Relaxed surfaces of Co20Al3B6 (Fm-3m)

Miller indices refer to the conventional cell with roughly a = 10.5 Å. A slab's termination, or an adsorbate's site, needn't be the most stable one. Unless it was free, the lattice is the bulk crystal's, which may come from another functional.

A (111) slab (6 Al, 12 B and 40 Co atoms, net moment 52.6 μB), relaxed in r2SCAN with the first 23 atoms held:
58
Lattice="7.3526 0 0 -3.6763 6.3675 0 0 0 25.1427" pbc="T T F"
Co -1.729 3.247 10.718
Co 1.729 3.247 10.718
Co 0 6.242 10.718
Co 1.264 0.73 10.949
Co 6.088 0.73 10.949
Co 3.676 4.908 10.949
B 0 2.341 11.358
B -1.649 5.197 11.358
B 1.649 5.197 11.358
Al 3.676 2.123 11.513
Co 0 4.245 12.129
Al 0 0 13.013
Co 2.529 0 13.013
Co 4.824 0 13.013
Co -1.264 2.19 13.013
Co 1.264 2.19 13.013
Co -2.412 4.178 13.013
Co 2.412 4.178 13.013
Co 3.676 2.123 13.897
Al 0 4.245 14.514
B 2.027 1.171 14.669
B 5.325 1.171 14.669
B 3.676 4.026 14.669
Al 3.676 2.123 6.671
Co -1.193 2.07 7.113
Co 1.193 2.07 7.113
Co -2.48 4.299 7.113
Co 2.48 4.299 7.113
Co -1.287 6.365 7.113
Co 1.287 6.365 7.113
Co 0 4.245 7.673
Al 0 0 8.339
B -1.6 3.321 8.683
B 1.6 3.321 8.683
B 0 6.093 8.683
Co 2.468 1.425 9.108
Co 4.885 1.425 9.108
Co 3.676 3.518 9.108
Co 0 2.237 9.275
Co -1.739 5.249 9.275
Co 1.739 5.249 9.275
Co 0 1.488 15.072
Co -2.387 5.623 15.072
Co 2.387 5.623 15.072
Co 3.676 0.101 15.298
Co 1.926 3.133 15.298
Co 5.427 3.133 15.298
Co 2.014 1.163 16.724
Co 5.339 1.163 16.724
Co 3.676 4.042 16.724
Co 0 2.785 16.98
Co -1.264 4.975 16.98
Co 1.264 4.975 16.98
Al 0 0 17.162
B 3.676 0.176 17.329
B 1.991 3.096 17.329
B 5.362 3.096 17.329
Co 3.676 2.123 18.066

A (111) slab (6 Al, 12 B and 40 Co atoms, net moment 51.2 μB), relaxed in r2SCAN with the first 19 atoms held:
58
Lattice="7.3526 0 0 -3.6763 6.3675 0 0 0 25.4099" pbc="T T F"
Co 1.947 1.124 11.602
Co 5.405 1.124 11.602
Co 3.676 4.119 11.602
Co 0 2.785 11.833
Co -1.264 4.975 11.833
Co 1.264 4.975 11.833
B 3.676 0.219 12.242
B 2.027 3.074 12.242
B 5.325 3.074 12.242
Al 0 0 12.397
Co 3.676 2.123 13.013
Co 2.412 0.067 13.897
Co 4.941 0.067 13.897
Co 1.264 2.055 13.897
Co 6.088 2.055 13.897
Al 0 4.245 13.897
Co 2.529 4.245 13.897
Co 4.824 4.245 13.897
Co 0 0 14.781
Co 0 4.245 7.125
Al 0 0 7.565
Co -1.182 2.21 7.97
Co 1.182 2.21 7.97
Co -2.354 4.239 7.97
Co 2.354 4.239 7.97
Co -1.172 6.287 7.97
Co 1.172 6.287 7.97
Co 3.676 2.123 8.56
Al 0 4.245 9.524
B 2.06 1.19 9.556
B 5.292 1.19 9.556
B 3.676 3.988 9.556
Co 0 1.41 9.965
Co -2.455 5.663 9.965
Co 2.455 5.663 9.965
Co 3.676 0.166 10.175
Co 1.982 3.101 10.175
Co 5.371 3.101 10.175
Al 3.676 2.123 15.359
B 0 1.898 15.588
B -2.033 5.419 15.588
B 2.033 5.419 15.588
Co -1.282 3.505 15.968
Co 1.282 3.505 15.968
Co 0 5.726 15.968
Co 1.758 1.015 16.153
Co 5.595 1.015 16.153
Co 3.676 4.338 16.153
Co 0 1.802 17.642
Co -2.116 5.467 17.642
Co 2.116 5.467 17.642
Co 3.676 0.652 17.862
Co 2.403 2.858 17.862
Co 4.95 2.858 17.862
Al 0 4.245 18.048
B 1.736 1.002 18.138
B 5.616 1.002 18.138
B 3.676 4.363 18.138

A (110) slab (9 Al, 18 B and 60 Co atoms, net moment 78.7 μB), relaxed in r2SCAN with the first 29 atoms held:
87
Lattice="7.3526 0 0 0 10.3981 0 0 0 23.9011" pbc="T T F"
Co 3.676 5.199 10.686
Co 1.264 1.788 10.803
Co 6.088 1.788 10.803
Co 1.264 8.61 10.803
Co 6.088 8.61 10.803
B 1.649 5.199 11.187
B 5.704 5.199 11.187
Co 0 3.976 11.268
Co 0 6.422 11.268
Co 3.676 1.223 11.486
Co 3.676 9.175 11.486
B 2.027 0 11.566
B 5.325 0 11.566
Co 2.412 3.411 11.951
Co 4.941 3.411 11.951
Co 2.412 6.987 11.951
Co 4.941 6.987 11.951
Co 0 0 12.067
Co 1.947 1.223 13.215
Co 5.405 1.223 13.215
B 3.676 2.332 13.215
Al 0 2.6 13.215
Co 1.148 5.199 13.215
Al 3.676 5.199 13.215
Co 6.205 5.199 13.215
Al 0 7.799 13.215
B 3.676 8.066 13.215
Co 1.947 9.175 13.215
Co 5.405 9.175 13.215
Co 0 0 7.067
Co 2.513 3.424 7.276
Co 4.839 3.424 7.276
Co 2.513 6.975 7.276
Co 4.839 6.975 7.276
B 1.994 0 7.61
B 5.359 0 7.61
Co 3.676 1.227 7.571
Co 3.676 9.171 7.571
Co 0 3.901 7.704
Co 0 6.497 7.704
B 1.567 5.199 7.799
B 5.786 5.199 7.799
Co 1.279 1.773 8.24
Co 6.074 1.773 8.24
Co 1.279 8.626 8.24
Co 6.074 8.626 8.24
Co 3.676 5.199 8.328
Al 0 0 9.518
B 0 2.817 9.522
Co 1.703 3.991 9.508
Co 5.649 3.991 9.508
Co 1.703 6.407 9.508
Co 5.649 6.407 9.508
B 0 7.581 9.522
Co 2.531 0 9.569
Co 4.821 0 9.569
Al 3.676 2.588 9.615
Al 3.676 7.81 9.615
Co 0 0 14.409
Co 2.399 3.398 14.484
Co 4.954 3.398 14.484
Co 2.399 7 14.484
Co 4.954 7 14.484
B 2.043 0 14.804
B 5.31 0 14.804
Co 3.676 1.209 14.898
Co 3.676 9.189 14.898
Co 0 3.991 15.151
B 1.679 5.199 15.211
B 5.673 5.199 15.211
Co 0 6.407 15.151
Co 1.299 1.772 15.767
Co 6.053 1.772 15.767
Co 1.299 8.626 15.767
Co 6.053 8.626 15.767
Co 3.676 5.199 15.921
Al 3.676 2.7 16.651
Al 3.676 7.698 16.651
Co 2.486 0 16.776
Co 4.866 0 16.776
B 0 2.851 16.809
B 0 7.547 16.809
Co 1.624 4.024 16.903
Co 5.728 4.024 16.903
Co 1.624 6.374 16.903
Co 5.728 6.374 16.903
Al 0 0 17.005

A (100) slab (6 Al, 12 B and 40 Co atoms, net moment 52.3 μB), relaxed in r2SCAN with the first 29 atoms held:
58
Lattice="7.3526 0 0 0 7.3526 0 0 0 23.8741" pbc="T T F"
Al 0 0 9.877
Co 2.529 0 9.877
Co 4.824 0 9.877
B 2.027 2.027 9.877
B 5.325 2.027 9.877
Co 0 2.529 9.877
Co 0 4.824 9.877
B 2.027 5.325 9.877
B 5.325 5.325 9.877
Co 3.676 1.947 11.1
Co 1.947 3.676 11.1
Co 5.405 3.676 11.1
Co 3.676 5.405 11.1
Co 1.264 1.264 11.665
Co 6.088 1.264 11.665
Co 1.264 6.088 11.665
Co 6.088 6.088 11.665
B 3.676 3.676 12.209
Al 3.676 0 12.477
Al 0 3.676 12.477
B 0 0 12.744
Co 2.412 2.412 13.288
Co 4.941 2.412 13.288
Co 2.412 4.941 13.288
Co 4.941 4.941 13.288
Co 1.729 0 13.854
Co 5.623 0 13.854
Co 0 1.729 13.854
Co 0 5.623 13.854
B 0 0 7.485
Al 3.676 0 7.565
Al 0 3.676 7.565
B 3.676 3.676 7.829
Co 1.312 1.312 8.059
Co 6.041 1.312 8.059
Co 1.312 6.041 8.059
Co 6.041 6.041 8.059
Co 3.676 1.967 8.685
Co 1.967 3.676 8.685
Co 5.385 3.676 8.685
Co 3.676 5.385 8.685
B 1.613 1.613 15.047
B 5.739 1.613 15.047
Al 3.676 3.676 15.025
B 1.613 5.739 15.047
B 5.739 5.739 15.047
Co 3.676 1.154 15.11
Co 1.154 3.676 15.11
Co 6.199 3.676 15.11
Co 3.676 6.199 15.11
Co 1.8 0 16.356
Co 5.552 0 16.356
Co 0 1.8 16.356
Co 0 5.552 16.356
Co 2.44 2.44 16.76
Co 4.913 2.44 16.76
Co 2.44 4.913 16.76
Co 4.913 4.913 16.76
